Relaxed surfaces of Gd2MoO6 (C2/c)

Miller indices refer to the conventional cell with roughly a = 16.5 Å, b = 11.2 Å, c = 5.4 Å, beta = 108.3°. A slab's termination, or an adsorbate's site, needn't be the most stable one. Unless it was free, the lattice is the bulk crystal's, which may come from another functional.

A (31-1) slab (24 Gd, 12 Mo and 72 O atoms), relaxed in r2SCAN with the first 52 atoms held:
108
Lattice="10.0482 0 0 -4.6977 11.5062 0 0 0 30.0932" pbc="T T F"
O 3.613 6.244 11.933
Gd 2.446 4.104 11.989
O 1.989 1.877 12.25
O 4.949 3.699 12.544
Gd -1.128 5.424 12.513
Mo 5.242 6.816 12.504
O 7.711 3.266 12.579
O 5.728 8.529 12.822
O 1.148 6.155 13.153
O 1.928 10.984 13.43
O -0.834 11.417 13.396
Mo 1.635 7.867 13.471
Gd -2.044 9.259 13.461
O -0.463 1.3 13.725
O 3.263 8.439 14.042
Gd 4.431 10.579 13.985
O 0.235 8.765 14.122
O 2.534 3.757 14.165
O 5.051 6.173 14.166
O -2.231 6.954 14.185
Mo 5.338 0.301 14.367
O 6.198 1.902 14.43
Gd 1.827 1.47 14.468
O -3.383 10.705 14.509
O -0.869 4.73 14.619
Gd 4.661 3.749 15.009
Gd 8.44 2.605 15.084
O 3.921 1.624 15.474
Gd 1.225 4.884 15.625
O 1.738 7.155 15.584
O 6.902 4.452 15.663
Mo -2.286 6.053 15.726
O 8.05 0.181 15.927
O 0.518 2.596 15.928
O 0.585 10.907 15.908
O -1.881 9.095 15.971
Gd 3.972 7.281 16.108
O 5.14 9.421 16.051
O 3.516 5.054 16.368
Gd 0.398 8.601 16.632
Mo -3.28 9.993 16.622
O -0.811 6.443 16.698
O 6.475 6.876 16.663
O 1.904 0.199 16.94
O 2.674 9.332 17.272
O 8.152 2.655 17.549
O 5.39 3.088 17.514
Gd 4.18 0.93 17.58
Mo 3.161 11.044 17.59
O 1.063 4.477 17.843
Gd 0.606 2.25 18.104
O 9.487 0.11 18.161
O 0.122 5.217 7.725
O 0.113 2.951 9.205
O -2.252 8.189 9.238
Mo 0.267 4.673 9.332
O 0.516 7.741 9.43
Gd 6.745 6.071 9.58
O 3.329 9.543 9.637
O 1.983 5.217 9.836
Gd 2.808 7.488 10.037
O 1.024 0.323 10.089
O 6.128 3.92 10.054
O -1.267 5.476 10.082
Mo -0.803 8.585 10.23
O -0.064 10.252 10.169
O 5.146 7.401 10.266
Gd 5.564 9.823 10.372
O 7.564 1.568 10.708
Gd 3.027 0.398 10.994
Gd 2.204 10.97 10.962
O 5.179 1.362 11.33
Gd -0.28 1.734 11.399
O -2.339 9.85 11.39
Mo 6.264 2.864 11.496
O 0.296 4.006 11.618
O 6.686 5.982 11.844
O -0.898 7.735 11.811
O 1.829 8.551 11.813
O 4.317 10.878 11.811
O 6.414 0.372 18.249
O 4.085 6.982 18.282
O -3.475 9.309 18.28
O -0.747 10.125 18.282
O 2.756 2.348 18.475
Mo 6.836 3.49 18.597
Gd 3.332 4.62 18.694
O 0.694 8.01 18.703
O 7.921 4.992 18.763
Gd 0.025 5.955 19.1
Gd 6.199 6.89 19.131
O 5.536 4.786 19.385
Gd 2.839 8.037 19.721
O 3.256 10.459 19.827
O -1.581 7.608 19.924
Mo -0.842 9.275 19.863
O 4.32 0.878 20.011
O 6.973 2.434 20.04
O 2.028 6.031 20.004
Gd 5.595 10.372 20.056
O 1.069 1.137 20.257
Gd 6.355 0.283 20.513
O 5.074 8.318 20.456
O -2.161 10.12 20.663
Mo 2.785 1.68 20.761
O 2.94 3.403 20.889
O 0.607 9.671 20.855
O 2.93 1.136 22.368

A (131) slab (32 Gd, 16 Mo and 96 O atoms), relaxed in r2SCAN:
144
Lattice="10.0482 0 0 0.754 16.5184 0 0 0 28.7765" pbc="T T F"
O 5.509 15.892 7.465
O 6.73 13.453 7.725
Mo 6.507 15.037 8.531
O 7.548 9.524 8.585
O 8.018 16.13 8.626
O 8.744 6.945 8.966
O 2.616 8.092 9.006
O 9.528 3.098 9.294
O 10.308 9.284 9.259
Gd 7.292 11.827 9.289
Gd 7.632 1.916 9.374
Mo 8.705 8.624 9.564
O 1.883 15.972 9.823
O 5.427 1.595 9.86
Gd 10.002 5.191 9.934
O 2.081 5.609 9.873
O 5.431 14.815 10.016
Gd 9.791 15.104 10.009
O 7.928 13.783 10.057
Gd 1.016 1.582 10.368
O 3.107 2.46 10.446
O 8.842 10.991 10.501
O 8.849 0.757 10.558
Mo 2.234 7.654 10.587
O 4.854 9.457 10.576
Gd 1.023 11.193 10.56
O 3.488 11.892 10.599
O 1.085 13.427 10.735
Gd 3.138 14.522 10.879
O 0.497 7.143 11.149
Gd 3.404 4.52 11.199
O 7.987 8.387 11.257
O 6.176 11.882 11.253
Mo 4.547 1.348 11.397
O 5.783 5.155 11.373
O 3.71 6.963 11.422
O 2.085 9.289 11.461
Mo 4.655 10.898 11.532
O 7.335 2.856 11.6
O 3.174 0.183 11.781
O 1.093 3.868 11.793
O 8.703 5.069 11.881
Gd 5.83 7.718 12.013
Gd 6.933 14.326 12.015
O 5.891 0.272 12.097
O 9.128 15.193 12.171
Mo 7.067 4.457 12.399
O 4.622 2.758 12.523
O 0.555 1.375 12.57
Gd 8.34 0.812 12.745
Gd 8.202 10.7 12.719
O 10.562 11.429 12.662
O 4.651 13.663 12.671
O 6.098 9.722 12.874
O 2.366 14.68 13.037
O 3.793 10.78 13.132
Gd 9.402 7.027 13.222
Gd 10.373 13.601 13.194
O 7.147 6.438 13.315
O 8.086 12.905 13.288
Mo 0.648 3.407 13.482
O 3.228 5.047 13.503
O 1.871 7.476 13.74
O 9.503 9.153 13.73
Gd 1.633 9.898 13.813
Gd 1.909 0.205 13.914
O 9.066 2.772 13.98
O 6.582 3.969 14.073
O 0.427 5.004 14.239
O 4.648 7.519 14.157
O 2.054 2.682 14.295
Mo 3.802 13.49 14.267
O 4.172 0.821 14.482
Mo 3.177 6.532 14.511
O 6.552 15.017 14.538
O 2.331 12.502 14.621
O 10.445 16.052 14.705
O 7.207 0.731 14.798
Gd 4.316 3.298 14.865
Gd 5.346 10.124 14.965
O 7.524 10.869 15.047
O 5.108 12.545 15.037
Mo 5.577 0.096 15.295
O 3.751 14.974 15.275
O 8.942 7.116 15.49
O 9.881 13.583 15.463
Gd 6.655 6.42 15.585
O 3.186 9.241 15.646
Gd 7.625 12.994 15.556
O 4.613 5.342 15.74
O 0.881 10.3 15.904
Gd 7.934 2.691 16.034
O 2.328 6.359 16.106
O 6.466 8.592 16.115
Gd 8.825 9.321 16.059
O 5.67 2.128 16.208
O 1.603 0.745 16.254
Mo 9.96 15.565 16.379
O 7.9 4.828 16.607
O 0.334 3.231 16.679
Gd 10.094 5.696 16.763
Gd 1.149 12.303 16.766
O 8.324 14.953 16.897
O 3.052 3.32 16.996
O 5.886 16.153 16.985
O 8.939 0.647 17.177
Mo 2.325 9.123 17.246
O 4.893 10.732 17.316
Mo 1.678 2.155 17.38
O 3.269 13.058 17.356
O 1.196 14.867 17.405
O 0.803 8.14 17.525
O 9.04 11.635 17.52
O 6.482 12.878 17.629
Gd 3.575 15.502 17.579
Gd 3.842 5.5 17.898
O 5.894 6.594 18.042
O 7.424 2.746 18.22
O 3.491 8.129 18.179
Gd 5.956 8.828 18.219
O 2.126 10.564 18.202
Mo 4.745 12.368 18.191
O 3.118 1.044 18.332
O 8.186 9.031 18.276
Gd 5.21 1.921 18.41
O 9.099 6.238 18.721
Gd 7.237 4.918 18.769
O 1.548 5.206 18.76
Gd 7.026 14.83 18.844
O 0.798 1.908 18.917
O 4.898 14.412 18.905
O 5.096 4.049 18.955
Mo 8.322 11.398 19.213
Gd 8.641 1.587 19.405
O 6.746 0.405 19.484
Gd 9.735 8.195 19.489
O 6.719 10.738 19.518
O 4.363 11.929 19.771
O 8.283 13.077 19.812
O 9.01 3.891 20.152
Mo 0.473 4.984 20.247
O 9.479 10.498 20.193
O 10.298 6.568 21.052
O 1.472 4.129 21.311

A (100) slab (16 Gd, 8 Mo and 48 O atoms), relaxed in r2SCAN:
72
Lattice="5.4208 0 0 0 11.1837 0 0 0 30.5774" pbc="T T F"
O 0.709 5.121 7.715
O 3.419 6.063 7.716
O 2.483 3.009 7.794
O 5.192 8.174 7.794
Mo 1.507 4.106 8.809
Mo 4.218 7.078 8.809
Gd 3.909 1.534 8.912
Gd 1.199 9.649 8.912
O 0.165 3.111 9.595
O 2.875 8.073 9.595
O 0.013 0.148 9.732
O 2.723 11.035 9.731
O 2.28 5.155 10.098
O 4.991 6.029 10.098
O 2.953 2.554 10.451
O 0.242 8.629 10.451
Gd 1.329 1.232 11.335
Gd 4.039 9.952 11.335
Gd 4.135 4.172 11.375
Gd 1.425 7.013 11.375
O 5.402 2.658 12.498
O 2.692 8.526 12.498
O 2.728 0.189 12.735
O 0.54 5.231 12.69
O 3.251 5.953 12.69
O 0.018 10.994 12.735
O 2.571 3.154 13.109
O 5.282 8.029 13.108
Mo 1.173 4.016 13.84
Mo 3.883 7.168 13.84
Gd 4.209 1.329 13.961
Gd 1.498 9.855 13.962
O 5.328 3.313 14.939
O 2.617 7.871 14.939
O 1.964 5.004 15.113
O 4.674 6.18 15.113
O 0.629 0.588 15.464
O 3.339 10.596 15.464
O 2.685 2.279 15.639
O 5.395 8.905 15.639
Gd 3.804 4.263 16.616
Gd 1.093 6.921 16.616
Mo 1.42 1.576 16.737
Mo 4.13 9.608 16.737
O 0.021 2.438 17.469
O 2.731 8.746 17.469
O 5.285 5.402 17.843
O 2.574 5.781 17.842
O 2.052 0.362 17.887
O 4.762 10.822 17.887
O 2.611 2.934 18.079
O 5.321 8.25 18.079
Gd 3.878 1.421 19.202
Gd 1.264 4.36 19.243
Gd 3.974 6.824 19.243
Gd 1.167 9.763 19.202
O 5.06 3.037 20.127
O 2.349 8.146 20.126
O 0.312 0.437 20.479
O 3.022 10.747 20.479
O 2.579 5.444 20.846
O 5.289 5.74 20.846
O 2.428 2.481 20.982
O 5.138 8.703 20.983
Gd 4.104 4.058 21.666
Gd 1.393 7.126 21.665
Mo 1.085 1.486 21.768
Mo 3.795 9.698 21.768
O 0.11 2.583 22.784
O 2.82 8.601 22.783
O 1.883 0.471 22.862
O 4.593 10.713 22.862

A (221) slab (32 Gd, 16 Mo and 96 O atoms), relaxed in r2SCAN:
144
Lattice="9.9841 0 0 3.4491 15.1895 0 0 0 27.3746" pbc="T T F"
O 4.77 14.824 7.273
O 8.809 10.424 7.686
O 10.581 8.107 7.919
O 8.768 0.079 8.213
O 2.894 2.278 8.163
O 6.55 2.78 8.168
O 11.955 12.606 8.175
O 7.349 6.669 8.316
O 4.401 9.326 8.273
O 3.273 5.162 8.417
O 9.527 13.974 8.405
O 10.666 4.039 8.52
Mo 9.997 9.612 8.764
Mo 5.099 14.88 8.931
Gd 5.14 1.381 9.004
Mo 2.389 3.724 9.018
Gd 2.973 7.724 9.013
Gd 6.419 8.507 8.978
Gd 3.624 11.228 8.985
Gd 8.039 12.361 9.002
Mo 11.251 14.03 8.981
O 6.898 14.672 9.025
Gd 8.511 2.295 9.146
Gd 5.942 4.894 9.106
Gd 9.315 6.095 9.095
O 11.785 9.913 9.21
O 8.041 4.426 9.74
O 4.915 7.027 9.702
O 4.445 13.345 9.666
O 0.875 1.088 9.775
O 8.996 8.605 9.863
O 9.639 11.299 9.927
O 7.052 0.735 9.999
O 4.531 3.264 9.963
O 6.31 10.9 10.013
O 1.51 6.309 10.235
O 11.579 13.521 10.725
O 2.097 3.526 10.835
O 7.953 13.167 11.132
O 6.737 8.537 11.184
O 3.71 10.964 11.195
O 3.139 8.441 11.325
O 8.827 2.476 11.425
O 9.259 6.226 11.364
O 5.895 5.162 11.477
O 4.712 0.888 11.59
O 5.732 14.83 11.837
O 10.79 9.768 11.947
Mo 6.318 10.559 11.861
Mo 1.37 5.826 11.996
Gd 5.123 7.154 12.005
Gd 0.847 1.862 12.129
Gd 4.392 3.511 12.116
Gd 7.958 4.439 12.069
Gd 8.85 8.264 12.142
Gd 9.991 12.142 12.056
Mo 2.551 9.896 12.247
Gd 3.693 13.324 12.156
Mo 7.468 14.551 12.195
Gd 7.308 0.863 12.261
O 3.122 5.611 12.312
O 8.033 10.579 12.304
O 5.769 12.079 12.61
O 9.447 0.127 12.695
O 10.554 4.43 12.841
O 6.358 2.856 12.94
O 12.091 11.77 12.919
O 9.567 14.18 12.912
O 11.01 7.256 13.001
O 5.371 9.476 13
O 2.964 2.039 13.4
O 7.372 6.864 13.421
O 2.853 9.389 13.943
O 7.26 14.214 13.966
O 8.118 4.483 14.446
O 4.855 6.778 14.365
O 9.199 8.997 14.363
O 3.866 13.397 14.424
O 0.657 2.074 14.454
O 9.654 11.823 14.524
O 7.312 0.937 14.67
O 4.455 4.175 14.756
Gd 9.451 0.2 15.103
O 2.191 5.674 15.06
Mo 7.673 6.358 15.117
O 7.102 10.642 15.053
Mo 2.756 1.702 15.17
Gd 6.532 2.93 15.209
Gd 11.359 7.989 15.221
Gd 5.833 12.742 15.248
Gd 9.377 14.392 15.235
Gd 10.217 4.111 15.308
Gd 12.251 11.814 15.295
O 9.419 6.485 15.418
Gd 5.102 9.1 15.359
Mo 8.855 10.426 15.368
O 4.493 1.424 15.529
Mo 3.907 5.695 15.503
O 2.063 0.176 15.776
O 4.329 11.091 15.888
O 11.38 13.777 15.939
O 7.086 7.813 16.039
O 10.95 10.027 16
O 2.272 3.087 16.232
O 6.516 5.29 16.171
O 3.487 7.716 16.18
O 8.128 12.728 16.531
O 8.629 2.734 16.641
O 8.714 9.944 17.13
O 9.706 0.329 17.365
O 10.568 4.954 17.439
O 3.915 5.354 17.352
O 5.693 12.989 17.401
O 11.212 7.649 17.5
O 12.167 11.828 17.624
O 9.35 15.167 17.59
O 5.779 2.91 17.699
O 5.309 9.226 17.663
O 8.424 6.341 18.156
Gd 11.697 13.959 18.218
O 3.326 1.582 18.338
Gd 10.894 10.157 18.268
Gd 4.282 11.359 18.257
Mo 7.835 12.529 18.346
Mo 5.125 1.374 18.433
Mo 8.957 2.224 18.384
Gd 2.186 3.892 18.362
Gd 6.602 5.026 18.38
Gd 3.806 7.745 18.387
Gd 7.252 8.53 18.351
Gd 5.084 14.872 18.36
Mo 10.213 6.642 18.6
O 9.542 12.215 18.845
O 6.951 11.091 18.948
O 0.697 2.279 18.96
O 2.876 9.583 19.047
O 5.823 6.928 19.091
O 7.992 0.985 19.153
O 8.255 3.647 19.191
O 3.673 13.474 19.195
O 7.331 13.975 19.202
O 9.629 8.146 19.446
O 1.42 5.832 19.676
O 5.453 1.431 20.091

A (31-1) slab (24 Gd, 12 Mo and 72 O atoms), relaxed in r2SCAN:
108
Lattice="10.0482 0 0 -4.6977 11.5062 0 0 0 27.4047" pbc="T T F"
O -0.121 3.619 6.892
O 1.682 5.772 7.725
O -2.251 8.285 7.872
O 0.522 8.063 8.052
Mo 0.626 4.411 8.195
Gd 6.952 6.086 8.196
O 3.325 9.629 8.312
O 2.023 3.258 8.567
O 6.168 3.948 8.633
Gd 2.807 7.571 8.611
O 0.887 0.339 8.706
O -1.038 5.475 8.701
O 5.172 7.349 8.777
Mo -0.837 8.738 8.894
O -0.094 10.427 8.865
Gd 5.541 9.785 9.046
Gd 2.954 0.55 9.438
O 7.607 1.612 9.423
Gd 2.157 10.995 9.651
O 5.18 1.423 9.882
O -2.338 9.953 10.016
Mo 6.285 2.899 10.061
Gd -0.268 1.612 10.167
O 0.325 3.978 10.187
O 6.733 5.996 10.424
O 3.561 6.241 10.432
O -0.903 7.798 10.444
O 1.837 8.553 10.52
O 4.311 10.895 10.51
Gd 2.621 3.968 10.735
O 1.999 1.764 10.964
Mo 5.211 6.759 11.025
Gd -1.087 5.454 11.094
O 7.637 3.456 11.198
O 4.941 3.663 11.167
O 5.609 8.479 11.259
O 1.219 6.164 11.865
Gd -2.015 9.257 12.078
O 1.916 11.026 12.079
O -0.805 11.365 12.068
Mo 1.643 7.886 12.189
O -0.505 1.308 12.397
O 5.02 6.16 12.686
O 3.277 8.467 12.73
Gd 4.357 10.62 12.685
O -2.285 6.988 12.792
O 0.23 8.76 12.821
O 2.553 3.679 12.867
Mo 5.314 0.293 13.084
O 6.223 1.877 13.126
O -3.424 10.66 13.129
Gd 1.803 1.431 13.169
O -0.878 4.801 13.291
Gd 8.385 2.681 13.739
Gd 4.717 3.671 13.664
O 3.932 1.551 14.109
Gd 1.25 4.92 14.232
O 6.878 4.475 14.276
Mo -2.262 6.059 14.316
O 1.779 7.197 14.271
O 0.501 2.672 14.535
O -1.874 9.097 14.579
O 0.64 10.87 14.608
O 8.081 0.192 14.716
Gd 4.046 7.238 14.718
O 5.127 9.391 14.671
O 3.557 5.044 15.005
Mo -3.287 9.972 15.212
O -0.84 6.493 15.333
O 6.487 6.831 15.322
Gd 0.37 8.601 15.322
O 1.835 0.187 15.536
O 2.794 9.378 16.141
O 8.162 2.69 16.235
O 5.466 2.894 16.201
Gd 4.141 0.897 16.307
O 1.053 4.588 16.437
Mo 3.193 11.098 16.377
Gd 0.433 2.383 16.667
O 4.092 6.963 16.892
O -3.481 9.304 16.881
O 9.54 0.111 16.969
O 6.368 0.355 16.977
O -0.743 10.06 16.955
O 2.729 2.374 17.213
Gd 3.319 4.741 17.236
Mo 6.815 3.453 17.34
O 0.693 7.905 17.384
O 7.919 4.93 17.519
Gd 6.245 6.862 17.75
O 5.492 4.739 17.977
Gd 0.097 5.802 17.962
Gd 2.862 8.073 18.356
O -1.551 7.432 18.536
Mo -0.808 9.121 18.506
O 3.232 10.509 18.623
O 4.091 0.875 18.699
O 2.164 6.013 18.696
O 6.933 2.404 18.768
O 1.034 3.095 18.833
Gd 5.597 10.286 18.791
O 5.078 8.229 19.089
Gd 6.149 0.266 19.205
Mo 2.43 1.941 19.205
O -2.167 9.796 19.349
O 0.607 9.573 19.527
O 1.372 0.581 19.675
O 3.178 2.731 20.508

A (11-1) slab (24 Gd, 12 Mo and 72 O atoms), relaxed in r2SCAN:
108
Lattice="9.9841 0 0 2.313 9.7783 0 0 0 32.0739" pbc="T T F"
O 3.874 3.053 7.691
O 7.884 6.226 7.898
O 4.772 9.041 8.611
O 6.244 2.545 9.121
Mo 4.529 3.039 9.244
Gd 2.945 9.45 9.436
O 10.078 5.755 9.466
Mo 8.339 6.313 9.514
O 4.102 4.654 10.023
O 8.655 8.088 10.021
O 10.069 1.717 10.122
Gd 6.234 9.044 10.109
O 3.614 1.794 10.187
O 6.416 6.865 10.172
O 7.776 4.789 10.531
Gd 8.087 2.599 10.602
Gd 1.96 5.853 10.746
O 11.794 8.035 10.844
O 4.287 9.561 11.206
Gd 5.715 5.499 11.634
Gd 1.702 2.01 11.684
O 5.842 3.046 11.746
Gd 9.796 8.619 11.985
O 5.344 0.075 12.109
O 9.928 6.123 12.144
O 7.671 1.116 12.231
O 3.591 6.254 12.311
O 9.53 3.34 12.43
O 2.097 4.254 12.462
O 5.967 7.742 12.788
Mo 5.496 1.7 12.863
Gd 3.421 8.439 12.954
O 3.762 1.912 13.245
Mo 9.222 4.908 13.273
O 7.477 5.263 13.315
O 1.029 1.004 13.473
O 11.291 8.729 13.682
O 4.8 4.521 13.893
Mo 3.074 4.925 13.906
O 8.525 7.859 13.981
Gd 8.913 1.336 14.249
Mo 6.775 8.051 14.341
O 6.317 2.009 14.446
O 10.175 5.542 14.681
O 2.806 6.459 14.827
O 8.67 3.551 14.93
O 4.636 8.676 14.881
O 2.366 3.735 15.059
O 6.942 9.683 15.127
Gd 2.494 1.148 15.235
Gd 6.63 4.306 15.451
O 6.369 6.715 15.452
Gd 10.567 7.751 15.566
O 8.043 0.198 15.989
O 0.527 1.697 16.085
Gd 10.301 3.922 16.509
O 4.515 4.958 16.622
Gd 4.254 7.368 16.624
Gd 6.077 0.747 16.84
O 3.943 1.991 16.946
O 8.518 7.938 17.015
O 2.215 8.123 17.144
O 6.249 2.997 17.193
O 8.078 5.215 17.246
O 10.694 6.132 17.393
O 4.567 9.665 17.628
Mo 4.11 3.622 17.733
Gd 9.643 0.559 17.825
O 2.359 3.815 18.093
Mo 7.811 6.749 18.169
O 6.085 7.153 18.18
O 9.578 2.944 18.392
O 7.542 0.891 18.601
O 3.408 6.41 18.759
Mo 1.662 6.765 18.802
O 7.122 9.762 18.829
Gd 7.463 3.234 19.121
Mo 3.075 0.195 19.211
O 4.918 3.932 19.286
O 8.787 7.419 19.612
O 11.339 8.334 19.644
O 0.9 0.779 19.843
O 7.293 5.42 19.763
O 10.941 5.55 19.93
O 3.227 1.82 19.966
Gd 1.088 3.054 20.089
O 5.042 8.627 20.328
Gd 5.169 6.174 20.441
Gd 9.182 9.664 20.39
O 6.596 2.112 20.868
O 9.074 3.638 21.23
Gd 8.924 5.821 21.329
O 3.108 6.884 21.543
Gd 2.797 9.074 21.472
O 4.957 0.101 21.887
O 4.468 4.807 21.901
O 8.486 0.178 21.952
Gd 4.649 2.628 21.966
O 2.229 3.585 22.053
O 6.783 7.019 22.052
Gd 7.939 2.224 22.639
Mo 2.545 5.36 22.56
O 10.79 5.919 22.607
Mo 6.356 8.634 22.83
O 4.641 9.128 22.953
O 6.112 2.632 23.463
O 3.001 5.447 24.176
O 7.01 8.62 24.384
